Relaxed structures: Pm-3n Nb3Ge(100) on Fd-3m YIr2(100)

1 cell of Nb3Ge(100) on 1 of YIr2(100), with [010] along [011]; the film is strained by +3.5% and +3.5% in the plane and −2.2% along its normal. The learned potential PET-MAD placed the film on the substrate, for up to three pairs of terminations. DFT then relaxed up to 6 Å on each side of the interface, with the rest of the substrate held and the rest of the film rigid, and the same atoms of each slab alone.

The interface (5 Ge, 14 Ir, 15 Nb and 7 Y atoms), relaxed in r2SCAN+rVV10:
41
Lattice="5.3129 0 0 0 5.3129 0 0 0 38.4" pbc="T T F"
Y 5.312 2.655 7.144
Ir 2.659 1.235 7.991
Ir 2.661 4.071 7.99
Y 5.31 5.31 9.046
Ir 1.326 2.654 9.799
Ir 3.973 2.655 9.816
Y 2.655 0 10.831
Ir 0 1.332 11.722
Ir 0.001 3.974 11.726
Y 2.656 2.656 12.68
Ir 1.328 0 13.619
Ir 3.985 0 13.619
Y 0 2.656 14.55
Ir 2.657 1.336 15.482
Ir 2.656 3.975 15.482
Y 5.312 5.312 16.45
Ir 1.341 2.656 17.39
Ir 3.97 2.656 17.392
Y 2.655 5.312 18.274
Ir 5.312 1.326 19.282
Ir 5.312 3.986 19.282
Nb 2.654 2.655 19.889
Nb 1.346 0 21.36
Nb 3.967 5.312 21.36
Ge 0.002 2.656 21.499
Nb 2.657 2.656 22.515
Nb 0 1.302 23.882
Nb 0 4.01 23.882
Ge 2.657 5.312 23.868
Nb 2.657 2.655 25.134
Nb 3.999 0.001 26.377
Ge 5.312 2.657 26.375
Nb 1.315 5.311 26.376
Nb 2.654 2.656 27.658
Ge 2.655 5.311 28.796
Nb 0 1.316 28.891
Nb 5.311 3.996 28.892
Nb 2.662 2.662 30.311
Nb 1.393 0 31.216
Nb 3.922 5.311 31.218
Ge 0.004 2.661 31.28

The slab of Fd-3m YIr2(100) alone (14 Ir and 7 Y atoms), relaxed in r2SCAN+rVV10:
21
Lattice="5.3129 0 0 0 5.3129 0 0 0 25.6" pbc="T T F"
Y 5.312 2.655 6.825
Ir 2.659 1.235 7.672
Ir 2.661 4.071 7.67
Y 5.31 5.31 8.726
Ir 1.326 2.654 9.479
Ir 3.973 2.655 9.496
Y 2.655 0 10.511
Ir 0 1.332 11.403
Ir 0.001 3.974 11.406
Y 2.656 2.656 12.36
Ir 1.328 0 13.299
Ir 3.985 0 13.299
Y 0.001 2.656 14.286
Ir 2.657 1.272 15.234
Ir 2.657 4.04 15.234
Y 0.001 5.312 16.188
Ir 1.352 2.655 17.027
Ir 3.961 2.655 17.028
Y 2.657 5.311 18.209
Ir 0.001 1.282 18.774
Ir 0 4.024 18.768

The strained slab of Pm-3n Nb3Ge(100) alone (5 Ge and 15 Nb atoms), relaxed in r2SCAN+rVV10:
20
Lattice="5.3129 0 0 0 5.3129 0 0 0 25.6" pbc="T T F"
Nb 2.654 2.657 7.28
Ge 5.312 2.658 8.388
Nb 1.354 0.001 8.521
Nb 3.958 0.002 8.522
Nb 2.656 2.658 9.629
Nb 0 1.302 10.912
Nb 0 4.011 10.914
Ge 2.656 0 10.98
Nb 2.656 2.655 12.217
Nb 3.999 0 13.44
Ge 5.311 2.656 13.438
Nb 1.314 5.31 13.439
Nb 2.654 2.656 14.721
Ge 2.655 5.311 15.859
Nb 5.312 1.315 15.954
Nb 5.311 3.996 15.955
Nb 2.661 2.661 17.374
Ge 0.004 2.66 18.343
Nb 1.392 5.312 18.279
Nb 3.922 5.311 18.281

The interface (5 Ge, 14 Ir, 15 Nb and 7 Y atoms), relaxed in r2SCAN+rVV10:
41
Lattice="5.3129 0 0 0 5.3129 0 0 0 38.4" pbc="T T F"
Ir 2.663 1.006 6.894
Y 0.003 5.204 7.447
Ir 1.366 2.599 8.447
Ir 3.955 2.605 8.447
Y 2.662 5.206 9.377
Ir 0.006 3.998 10.249
Ir 0.004 1.313 10.263
Y 2.659 2.619 11.229
Ir 1.328 0 12.174
Ir 3.985 0 12.174
Y 0 2.656 13.113
Ir 2.655 1.333 14.049
Ir 2.652 3.969 14.04
Y 0.026 5.309 14.999
Ir 1.331 2.653 15.936
Ir 4.017 2.652 15.917
Y 2.733 5.307 16.783
Ir 5.285 1.35 17.866
Ir 5.281 3.955 17.872
Y 2.679 2.652 18.722
Ir 1.66 5.311 19.433
Nb 4.239 5.306 19.991
Nb 1.614 1.293 21.703
Ge 4.264 2.654 21.655
Nb 1.615 4.015 21.702
Nb 4.287 5.311 22.747
Nb 0.323 2.655 24.117
Nb 2.954 2.655 24.136
Ge 1.655 5.311 24.185
Nb 4.311 5.311 25.381
Nb 1.652 1.341 26.641
Ge 4.308 2.653 26.639
Nb 1.649 3.969 26.639
Nb 4.307 5.309 27.921
Ge 1.649 5.31 29.06
Nb 0.334 2.653 29.155
Nb 2.966 2.654 29.154
Nb 4.312 0.003 30.575
Nb 1.649 1.264 31.482
Ge 4.311 2.659 31.544
Nb 1.65 4.047 31.48

The slab of Fd-3m YIr2(100) alone (14 Ir and 7 Y atoms), relaxed in r2SCAN+rVV10:
21
Lattice="5.3129 0 0 0 5.3129 0 0 0 25.6" pbc="T T F"
Ir 2.663 1.006 6.585
Y 0.003 5.204 7.137
Ir 1.366 2.599 8.138
Ir 3.955 2.605 8.137
Y 2.662 5.206 9.067
Ir 0.006 3.998 9.939
Ir 0.004 1.313 9.954
Y 2.659 2.619 10.92
Ir 1.328 0 11.864
Ir 3.985 0 11.864
Y 0 2.656 12.803
Ir 2.659 1.328 13.731
Ir 2.656 3.973 13.722
Y 0.045 5.31 14.687
Ir 1.351 2.653 15.658
Ir 3.948 2.652 15.673
Y 2.769 5.307 16.552
Ir 0.05 1.294 17.438
Ir 0.052 4.01 17.442
Y 2.76 2.651 18.487
Ir 1.627 5.311 18.994

The interface (5 Ge, 14 Ir, 15 Nb and 7 Y atoms), relaxed in r2SCAN+rVV10:
41
Lattice="5.3129 0 0 0 5.3129 0 0 0 38.4" pbc="T T F"
Y 5.312 2.655 6.756
Ir 2.659 1.235 7.603
Ir 2.661 4.071 7.602
Y 5.31 5.31 8.658
Ir 1.326 2.654 9.411
Ir 3.973 2.655 9.428
Y 2.655 0 10.442
Ir 0 1.332 11.334
Ir 0.001 3.974 11.338
Y 2.656 2.656 12.291
Ir 1.328 0 13.231
Ir 3.985 0 13.231
Y 5.303 2.656 14.184
Ir 2.662 1.333 15.109
Ir 2.66 3.978 15.109
Y 5.295 5.312 15.988
Ir 1.24 2.655 16.959
Ir 3.808 2.657 17.127
Y 2.656 5.312 17.963
Ir 5.268 1.258 18.783
Ir 5.276 4.051 18.784
Nb 3.332 2.656 20.345
Ge 1.802 5.303 20.693
Nb 0.676 2.648 20.778
Nb 4.485 5.304 21.438
Nb 1.929 1.326 23.028
Nb 1.925 3.972 23.029
Ge 4.495 2.653 23.059
Nb 4.593 5.308 24.182
Nb 0.6 2.644 25.506
Nb 3.229 2.655 25.503
Ge 1.917 5.309 25.507
Nb 4.57 5.305 26.773
Ge 4.569 2.649 27.939
Nb 1.912 1.349 28.046
Nb 1.911 3.952 28.048
Nb 4.573 5.309 29.356
Nb 0.544 2.656 30.44
Nb 3.287 2.656 30.438
Ge 1.915 5.309 30.53
Nb 4.567 5.308 31.701

The strained slab of Pm-3n Nb3Ge(100) alone (5 Ge and 15 Nb atoms), relaxed in r2SCAN+rVV10:
20
Lattice="5.3129 0 0 0 5.3129 0 0 0 25.6" pbc="T T F"
Ge 1.92 5.303 7.231
Nb 3.339 2.643 7.293
Nb 0.504 2.651 7.293
Nb 4.576 5.303 8.213
Nb 1.922 1.329 9.658
Ge 4.578 2.647 9.735
Nb 1.92 3.966 9.659
Nb 4.577 5.304 10.889
Nb 0.605 2.642 12.156
Nb 3.234 2.653 12.153
Ge 1.922 5.307 12.156
Nb 4.575 5.303 13.422
Ge 4.574 2.647 14.588
Nb 1.917 1.347 14.695
Nb 1.916 3.95 14.697
Nb 4.578 5.307 16.006
Nb 0.549 2.654 17.089
Nb 3.292 2.654 17.088
Ge 1.92 5.307 17.18
Nb 4.572 5.306 18.35
